Relaxed structures: amorphous Si23Ge19Se58

A learned potential made each cell by melting and quenching, and DFT then relaxed it at 0 K.

A cell of the glass, with its volume free (19 Ge, 58 Se and 23 Si atoms), relaxed in r2SCAN+rVV10:
100
Lattice="14.1503 0 0 0 14.1503 0 0 0 14.1503" pbc="T T T"
Si 13.155 12.002 0.129
Si 9.262 4.678 0.203
Si 7.408 7.732 0.183
Se 8.008 9.911 0.201
Se 13.528 0.044 0.34
Ge 12.906 5.225 0.369
Se 10.858 11.789 0.729
Si 4.418 6.377 0.825
Se 7.432 3.504 0.899
Se 0.234 3.14 1.101
Se 4.269 1.446 1.214
Se 0.497 10.676 1.286
Si 1.589 4.927 1.68
Si 6.154 5.184 1.818
Se 10.772 5.304 1.832
Si 11.375 9.811 1.834
Si 4.004 13.38 1.771
Se 5.988 12.277 2.03
Se 0.016 6.499 2.104
Se 7.492 6.965 2.341
Se 10.469 1.182 2.433
Ge 12.88 0.348 2.697
Se 3.545 7.359 2.736
Si 13.193 10.545 3.032
Se 9.917 9.004 3.323
Se 2.397 12.956 3.326
Ge 0.251 2.244 3.509
Si 3.095 5.207 3.471
Se 5.173 4.174 3.608
Ge 10.261 3.489 3.679
Se 7.073 1.272 3.858
Si 6.721 13.168 3.988
Se 12.774 12.522 4.104
Si 9.174 0.51 4.281
Se 8.849 12.409 4.387
Se 12.631 3.602 4.545
Se 13.596 9.055 4.692
Si 11.352 8.694 5.158
Se 3.859 1.646 5.344
Si 3.405 13.572 5.3
Se 2.152 5.06 5.49
Se 10.803 6.456 5.671
Se 5.407 12.497 5.711
Ge 1.667 2.633 5.831
Se 7.293 7.493 5.938
Ge 7.427 4.894 5.979
Ge 12.272 1.507 6.098
Se 9.791 1.655 6.115
Se 10.629 9.873 6.89
Se 2.035 12.792 6.89
Se 4.018 8.433 7.21
Se 5.413 4.404 7.326
Ge 9.388 7.731 7.439
Se 13.906 6.924 7.466
Ge 12.605 3.319 7.807
Ge 11.897 5.685 7.915
Ge 6.314 8.43 7.979
Se 8.832 4.429 8.28
Ge 0.921 3.407 8.368
Ge 3.882 12.75 8.597
Ge 6.299 10.943 8.738
Se 11.021 13.306 8.822
Se 7.603 0.637 8.893
Se 4.035 1.292 8.911
Si 6.705 4.846 9.088
Se 0.459 1.112 9.178
Se 1.278 9.802 9.225
Si 3.335 8.733 9.335
Si 14.117 7.97 9.437
Ge 10.235 6.225 9.724
Se 6.655 6.945 9.926
Si 9.07 13.287 9.996
Se 11.633 2.704 10.08
Si 5.92 1.398 10.286
Se 3.249 6.63 10.327
Si 2.305 0.671 10.377
Se 8.234 11.22 10.392
Se 12.103 8.545 10.451
Se 4.791 10.006 10.531
Se 2.447 12.637 10.664
Ge 12.179 0.196 10.78
Se 0.365 4.499 10.901
Si 1.087 6.666 10.941
Se 6.076 3.605 10.957
Ge 9.223 2.475 11.166
Ge 12.027 4.874 11.429
Se 9.713 0.057 11.996
Se 5.904 0.076 12.127
Se 13.358 11.336 12.126
Se 2.423 1.859 12.308
Si 13.164 9.047 12.46
Se 8.696 6.397 12.937
Ge 9.943 10.211 12.877
Se 0.845 7.801 12.956
Si 3.949 0.494 13.302
Se 10.511 3.135 13.265
Se 5.259 7.891 13.529
Se 2.875 5.093 13.908
Se 3.29 12.544 13.929
Se 11.582 8.37 14.107

A cell of the glass, with its volume free (19 Ge, 58 Se and 23 Si atoms), relaxed in r2SCAN+rVV10:
100
Lattice="14.1998 0 0 0 14.1998 0 0 0 14.1998" pbc="T T T"
Si 12.469 10.886 0.083
Se 7.997 13.412 0.118
Ge 4.567 10.764 0.55
Si 12.9 7.307 0.713
Se 7.211 6.418 0.931
Se 0.416 10.92 1.022
Se 4.173 1.199 1.217
Se 3.607 4.929 1.217
Se 11.576 5.557 1.329
Ge 9.367 9.537 1.348
Se 10.721 11.658 1.253
Si 6.295 2.01 1.728
Se 0.654 3.188 1.962
Si 0.511 0.851 2.171
Si 5.589 5.573 2.248
Si 7.322 14.065 2.185
Ge 2.694 6.913 2.685
Se 13.476 8.101 2.805
Se 12.77 0.046 2.984
Se 4.281 11.319 2.984
Ge 3.147 3.266 3.091
Si 12.609 6.042 3.312
Se 9.345 14.117 3.29
Se 6.347 3.688 3.36
Se 7.926 10.57 3.401
Si 6.268 12.242 3.363
Se 10.271 3.119 3.571
Se 2.006 0.024 3.673
Se 4.958 7.111 3.76
Si 0.029 4.399 3.941
Ge 9.75 11.879 4.488
Se 2.011 5.242 4.64
Si 0.035 13.468 4.568
Se 14.187 11.21 4.88
Ge 8.66 1.71 4.954
Se 11.251 6.289 5.107
Se 5.721 1.135 5.338
Si 11.227 3.995 5.348
Se 13.388 3.183 5.642
Si 6.177 13.073 5.58
Se 6.309 9.486 6.428
Se 2.727 8.623 6.45
Se 8.272 12.611 6.514
Se 13.786 14.161 6.691
Se 13.523 8.47 6.764
Se 9.829 8.958 6.844
Ge 9.912 0.47 6.965
Se 2.369 1.98 7
Si 13.788 11.918 7.02
Se 4.422 12.618 7.028
Si 4.303 0.736 7.069
Se 10.142 3.492 7.265
Ge 8.763 6.756 7.627
Si 4.678 8.459 7.625
Se 11.711 11.64 7.894
Si 11.805 9.364 7.993
Se 5.225 6.264 8.07
Si 1.13 9.048 8.061
Ge 7.876 10.093 8.286
Se 13.213 5.328 8.511
Ge 10.813 5.435 8.596
Se 1.081 11.256 8.651
Se 8.436 0.982 9.025
Se 5.144 1.7 8.973
Si 2.977 2.388 9.173
Se 12.088 1.293 9.651
Se 8.127 7.95 9.806
Se 4.654 9.307 9.756
Ge 7.605 12.592 9.862
Si 5.89 7.35 9.96
Se 1.368 7.721 9.962
Se 2.753 4.386 10.127
Se 11.841 8.606 10.115
Si 13.398 6.848 10.189
Si 10.124 0.429 10.483
Ge 3.516 13.377 10.578
Se 1.827 1.071 10.723
Se 10.205 4.653 10.808
Se 9.804 12.416 10.88
Si 11.547 2.812 11.286
Se 5.687 6.101 11.799
Se 5.423 0.226 11.874
Se 6.543 11.038 11.978
Ge 2.215 3.135 12.224
Ge 12.536 5.898 12.318
Se 2.53 11.847 12.348
Se 13.37 3.563 12.378
Se 12.922 12.189 12.449
Se 10.114 1.51 12.502
Ge 1.639 8.792 12.877
Ge 4.641 2.219 13.196
Ge 6.034 7.821 13.53
Si 0.714 12.469 13.53
Se 11.777 8.796 13.569
Ge 5.785 12.73 13.613
Se 0.549 6.575 13.784
Se 6.846 2.961 13.944
Se 0.92 0.498 14.145
Se 3.618 7.989 14.125
Ge 7.091 10.032 14.178

A cell of the glass, with its volume free (19 Ge, 58 Se and 23 Si atoms), relaxed in r2SCAN+rVV10:
100
Lattice="14.262 0 0 0 14.262 0 0 0 14.262" pbc="T T T"
Si 2.681 3.558 0.239
Si 12.294 11.802 0.292
Ge 9.583 6.248 0.432
Se 10.35 3.958 0.643
Se 3.097 5.646 1.037
Si 2.809 0.063 1.051
Se 4.335 9.066 1.177
Ge 13.961 10.32 1.24
Se 7.26 6.432 1.256
Si 4.553 12.788 1.308
Se 13.58 6.288 1.39
Ge 10.383 8.529 1.559
Se 10.776 12.913 1.559
Se 3.513 2.102 1.809
Se 12.954 1.951 2.109
Si 1.286 5.948 2.44
Ge 12.834 8.384 2.379
Si 3.667 10.897 2.363
Si 1.361 11.361 2.61
Se 1.18 13.66 2.578
Se 6.095 13.772 2.652
Se 7.757 10.422 2.818
Si 7.648 6.433 3.435
Se 2.013 7.751 3.644
Ge 12.12 0.1 3.7
Si 13.472 3.186 3.856
Se 9.699 7.504 3.935
Si 6.421 11.914 3.945
Se 1.246 4.192 3.955
Se 9.902 1.252 4.319
Se 8.015 4.389 4.422
Se 11.727 4.643 4.424
Si 0.014 8.681 4.352
Se 11.198 10.615 4.421
Si 9.141 9.701 4.497
Se 4.426 10.927 4.526
Se 5.881 7.217 4.656
Se 0.592 10.872 4.738
Se 4.634 3.771 5.361
Si 11.094 2.663 5.55
Se 13.287 1.824 5.735
Si 6.373 5.266 5.726
Se 7.271 13.13 5.66
Ge 10.953 12.592 5.906
Se 3.929 0.264 6.168
Se 13.814 7.819 6.441
Se 8.265 9.645 6.583
Si 8.798 11.886 6.868
Ge 11.539 5.514 7.036
Ge 5.102 2.083 7.053
Ge 2.657 4.437 7.056
Se 3.386 6.767 7.421
Se 10.229 3.356 7.5
Se 0.075 13.359 7.511
Se 7.326 1.684 7.655
Ge 12.497 11.797 7.708
Ge 4.734 12.744 7.717
Se 6.98 5.424 7.898
Ge 13.827 9.662 8.006
Se 13.665 4.518 8.169
Ge 2.119 1.204 8.377
Si 5.26 6.753 8.669
Se 1.818 10.181 8.679
Si 6.601 14.032 8.785
Se 3.912 3.043 8.922
Se 5.904 8.944 8.896
Se 8.391 12.588 9.033
Ge 1.17 12.367 9.352
Ge 12.581 2.507 9.458
Se 3.192 13.577 9.72
Se 11.364 7.064 9.831
Se 11.64 12.312 9.896
Ge 13.273 8.495 10.093
Si 13.084 5.575 10.156
Se 0.603 1.523 10.487
Se 0.599 6.829 10.775
Se 6.038 0.481 10.912
Se 5.027 6.174 10.862
Si 5.394 8.422 11.05
Se 9.473 2.436 11.201
Ge 13.626 12.208 11.158
Se 12.316 3.957 11.457
Se 3.601 9.629 11.752
Si 7.922 1 12.093
Ge 13.334 9.969 12.07
Si 1.731 1.993 12.406
Se 8.77 5.861 12.434
Se 3.667 3.215 12.452
Se 6.9 8.966 12.676
Se 8.94 13.335 12.718
Si 8.973 3.687 13.09
Se 2.299 14.124 13.1
Se 11.24 10.215 13.219
Se 13.072 13.54 13.202
Si 5.042 10.035 13.487
Se 0.815 9.439 13.591
Se 5.515 12.24 13.594
Se 7.219 2.369 13.81
Ge 10.631 0.377 13.907
Se 0.51 3.232 13.87

A cell of the glass, with its volume free (19 Ge, 58 Se and 23 Si atoms), relaxed in r2SCAN+rVV10:
100
Lattice="14.2036 0 0 0 14.2036 0 0 0 14.2036" pbc="T T T"
Si 7.404 0.356 0.193
Se 10.837 12.263 0.655
Ge 1.67 8.487 1.14
Si 5.884 9.642 1.168
Si 10.535 3.824 1.291
Se 4.979 3.784 1.4
Se 8.415 4.405 1.615
Si 2.804 4.843 1.577
Si 12.82 11.663 1.599
Se 0.945 0.362 1.824
Se 10.536 8.531 1.814
Se 11.122 1.627 1.867
Si 12.287 7.029 1.874
Ge 13.646 2.531 2.046
Se 6.968 7.835 2.081
Se 3.288 6.925 2.194
Se 4.097 0.201 2.529
Se 7.877 0.203 2.455
Se 5 11.156 2.637
Se 11.891 4.97 2.799
Si 4.178 2.399 3.112
Si 14.136 12.941 3.079
Ge 13.31 9.898 3.225
Se 13.885 7.581 3.381
Se 8.757 11.091 3.429
Se 2.272 3.601 3.483
Si 6.023 0.268 3.779
Se 1.126 11.101 3.792
Si 9.98 9.198 3.941
Si 11.105 1.671 4.209
Si 6.629 11.101 4.239
Si 6.946 7.744 4.399
Se 13.383 2.196 4.596
Se 5.655 2.273 4.83
Se 5.969 5.696 4.763
Se 10.973 13.679 4.768
Se 9.11 7.472 5.14
Se 11.763 10.103 5.056
Ge 13.382 13.968 5.115
Se 9.804 3.023 5.327
Se 6.269 12.981 5.491
Se 2.863 7.534 5.717
Se 6.079 9.438 5.666
Si 4.485 6.118 6.454
Se 2.364 12.803 6.763
Se 3.506 4.166 7.132
Ge 10.938 1.611 7.279
Se 13.871 8.155 7.268
Ge 14.176 13.365 7.513
Se 14.019 4.52 7.575
Si 1.838 7.618 7.783
Se 7.191 3.85 7.901
Se 8.776 0.599 8.014
Ge 12.243 6.296 8.167
Se 5.538 7.229 8.175
Se 0.937 1.384 8.301
Si 1.887 5.285 8.335
Si 2.706 0.016 8.448
Ge 0.206 10.331 8.581
Se 4.752 0.999 8.812
Se 2.565 9.519 8.807
Se 10.488 9.635 8.825
Si 8.675 2.542 9.118
Se 10.764 3.386 9.069
Si 6.924 5.685 9.186
Se 9.075 6.311 9.739
Ge 13.742 3.761 10.1
Si 9.075 8.544 10.284
Se 6.951 9.24 10.352
Se 1.991 4.594 10.497
Se 12.689 6.078 10.638
Se 2.526 13.178 10.597
Si 11.522 10.099 10.827
Si 4.474 0.221 10.942
Ge 0.807 7.033 10.885
Se 13.753 9.655 10.942
Se 5.714 5.294 11.115
Ge 4.238 11.029 11.131
Se 11.255 12.376 11.056
Se 7.944 1.987 11.197
Se 6.215 12.947 11.276
Se 4.024 8.232 12.044
Se 10.233 8.854 12.236
Ge 6.41 7.677 12.26
Ge 7.359 3.957 12.456
Se 3.915 1.666 12.59
Se 12.917 0.733 12.903
Si 12.19 12.822 13.072
Se 10.942 3.953 13.313
Ge 0.904 6.895 13.501
Ge 0.951 13.96 13.518
Ge 9.022 5.584 13.587
Se 3.657 11.686 13.573
Ge 6.022 12.628 13.745
Ge 5.978 2.299 13.773
Se 14.063 11.534 13.807
Se 12.724 7.164 13.886
Se 1.432 4.53 14.044
Se 7.392 10.655 13.978
Ge 3.793 9.243 14.201

A cell of the glass, with its volume free (19 Ge, 58 Se and 23 Si atoms), relaxed in r2SCAN+rVV10:
100
Lattice="14.4003 0 0 0 14.4003 0 0 0 14.4003" pbc="T T T"
Se 3.342 5.471 0.044
Se 3.37 9.387 0.031
Se 6.608 4.533 0.309
Se 12.156 8.924 0.534
Se 9.397 0.522 0.572
Si 12.487 11.195 0.639
Se 0.247 11.868 0.938
Ge 8.785 4.138 1.139
Se 8.565 8.827 1.158
Ge 6.213 2.384 1.447
Se 2.215 2.162 1.626
Ge 14.321 5.133 1.638
Ge 6.556 10.416 1.61
Se 0.74 7.555 1.806
Ge 11.917 5.303 1.986
Si 10.57 9.484 2.087
Se 11.04 11.701 2.341
Ge 8.594 1.933 2.437
Ge 3.947 5.465 2.42
Si 4.107 3.029 2.526
Ge 4.301 9.599 2.514
Ge 5.462 7.349 2.884
Se 7.651 12.113 2.886
Se 11.692 3.042 2.98
Se 4.107 13.749 3.076
Se 8.66 5.518 3.42
Si 1.942 6.369 3.442
Ge 7.773 7.842 3.578
Si 10.808 6.306 3.827
Se 0.478 4.718 3.992
Se 10.987 8.566 4.147
Si 5.882 12.721 4.126
Se 1.275 11.91 4.608
Se 4.028 2.762 4.837
Si 4.456 0.552 5.005
Si 11.241 3.312 5.223
Se 2.172 7.824 5.186
Se 6.67 0.057 5.357
Se 5.689 7.458 5.363
Se 5.053 10.974 5.403
Se 9.212 2.471 5.932
Se 11.375 5.513 5.894
Ge 3.859 5.961 6.027
Si 3.085 11.994 6.025
Ge 14.32 6.796 6.217
Se 10.347 13.398 6.369
Se 12.629 2.006 6.469
Se 12.766 10.401 6.589
Si 0.325 11.59 6.666
Se 3.309 14.127 6.816
Si 10.602 1.16 7.166
Se 0.941 4.716 7.178
Se 9.21 9.977 7.266
Se 6.437 4.567 7.397
Si 11.98 12.313 7.603
Se 2.19 10.818 7.777
Se 13.945 13.445 7.772
Se 3.46 2.834 8.384
Se 3.664 7.069 8.375
Se 0.321 7.863 8.747
Ge 8.672 11.886 8.724
Se 7.079 7.765 8.815
Si 1.595 5.998 8.892
Si 5.635 3.182 9.05
Si 5.666 5.999 9.002
Se 6.566 1.117 9.073
Ge 12.236 7 9.204
Ge 10.37 9.417 9.345
Se 10.503 1.439 9.448
Se 12.643 4.531 9.41
Se 11.123 11.961 9.684
Se 0.319 1.741 9.972
Si 2.236 2.93 10.315
Si 8.424 1.188 10.459
Si 6.671 8.942 10.712
Se 5.68 4.637 10.829
Se 4.69 10.121 10.825
Se 9.541 5.87 10.862
Se 8.464 10.313 10.95
Se 1.802 5.093 10.972
Si 11.635 5.099 11.321
Se 1.245 12.821 11.744
Se 8.225 13.683 11.702
Si 1.113 0.707 11.842
Se 12.606 7.184 11.79
Se 3.132 1.794 12.072
Se 8.268 2.748 12.083
Ge 10.167 7.52 12.659
Se 6.422 7.712 12.651
Si 5.16 9.613 13.011
Se 11.793 3.742 13.124
Se 12.012 12.224 13.073
Si 7.872 0.847 13.361
Si 14.119 13.033 13.434
Se 14.072 0.91 13.611
Ge 1.842 7.405 13.898
Se 6.288 11.399 13.853
Se 5.726 0.767 14.123
Ge 1.411 3.744 14.322
Ge 10.527 5.446 14.345

A cell of the glass, with its volume free (19 Ge, 58 Se and 23 Si atoms), relaxed in r2SCAN+rVV10:
100
Lattice="14.2186 0 0 0 14.2186 0 0 0 14.2186" pbc="T T T"
Se 6.989 0.388 0.092
Se 4.273 2.706 0.249
Ge 0.897 4.02 0.186
Se 12.138 9.615 0.223
Se 9.287 11.763 0.185
Si 6.213 3.917 0.382
Si 9.169 14.004 0.419
Se 5.545 6.04 0.851
Si 11.375 11.573 1.139
Se 12.9 2.933 1.175
Se 0.292 6.284 1.219
Se 7.467 9.056 1.235
Se 4.996 11.733 1.182
Se 0.508 12.484 1.177
Si 14.094 10.242 1.273
Se 9.458 6.169 1.653
Si 7.362 6.902 2.006
Si 7.311 1.016 2.237
Ge 9.63 3.706 2.433
Si 5.737 9.95 2.41
Se 7.09 3.33 2.501
Se 9.492 0.404 2.611
Se 3.942 8.578 2.7
Si 5.032 12.556 3.312
Se 13.894 9.671 3.422
Ge 11.771 10.973 3.509
Se 5.684 0.488 3.698
Se 2.832 12.753 3.826
Se 3.51 5.204 3.877
Si 4.746 7.089 4.244
Ge 9.684 9.53 4.209
Se 7.003 6.838 4.273
Se 6.319 10.998 4.376
Se 12.495 13.116 4.407
Se 13.323 3.281 5.366
Se 10.78 7.633 5.41
Se 0.486 6.802 5.644
Si 2.623 5.985 5.834
Se 1.258 0.612 6.105
Si 2.739 13.027 6.095
Se 8.784 14.052 6.145
Se 6.611 2.742 6.227
Se 4.161 7.56 6.413
Si 12.577 12.401 6.548
Se 9.219 10.56 6.597
Se 1.845 11.007 6.632
Si 0.107 4.839 6.718
Se 9.89 3.56 6.838
Se 13.021 10.195 6.811
Si 10.989 9.151 7.034
Si 8.42 1.833 7.197
Si 12.068 3.067 7.254
Se 2.258 4.317 7.341
Se 4.689 13.382 7.254
Ge 10.329 12.681 7.382
Si 14.011 13.954 7.611
Se 7.89 7.021 8.183
Se 12.289 1.109 8.416
Se 12.847 4.887 8.441
Ge 5.891 3.131 8.588
Se 5.787 10.096 8.813
Si 1.978 11.38 8.879
Ge 3.712 1.746 9.066
Se 11.282 8.561 9.194
Ge 4.26 11.987 9.24
Ge 7.488 13.106 9.159
Se 7.886 1.575 9.418
Se 1.022 13.43 9.475
Ge 7.53 4.926 9.579
Se 9.841 12.579 9.657
Si 9.301 7.62 9.808
Se 1.077 9.809 10.197
Se 2.937 3.613 10.729
Ge 4.089 7.699 10.692
Ge 0.744 5.973 10.827
Si 6.485 10.14 10.979
Se 5.053 0.981 11.16
Se 5.888 5.95 11.224
Se 9.889 6.023 11.292
Se 8.502 9.151 11.426
Ge 14.121 1.602 11.599
Se 6.948 12.321 11.639
Ge 4.448 12.786 11.69
Se 13.429 7.564 12.043
Ge 1.143 11.54 12.124
Se 12.953 12.224 12.064
Se 13.737 4.092 12.185
Si 3.476 2.167 12.339
Se 4.854 9.425 12.366
Se 2.617 6.379 12.592
Ge 7.861 6.693 12.7
Se 7.764 3.802 12.936
Se 10.313 1.093 13.08
Se 1.774 0.904 13.152
Si 0.839 7.438 13.579
Ge 12.744 1.125 13.705
Ge 12.027 4.963 13.944
Ge 9.899 3.428 14.087
Se 1.627 9.526 14.176
Si 12.854 12.99 14.212
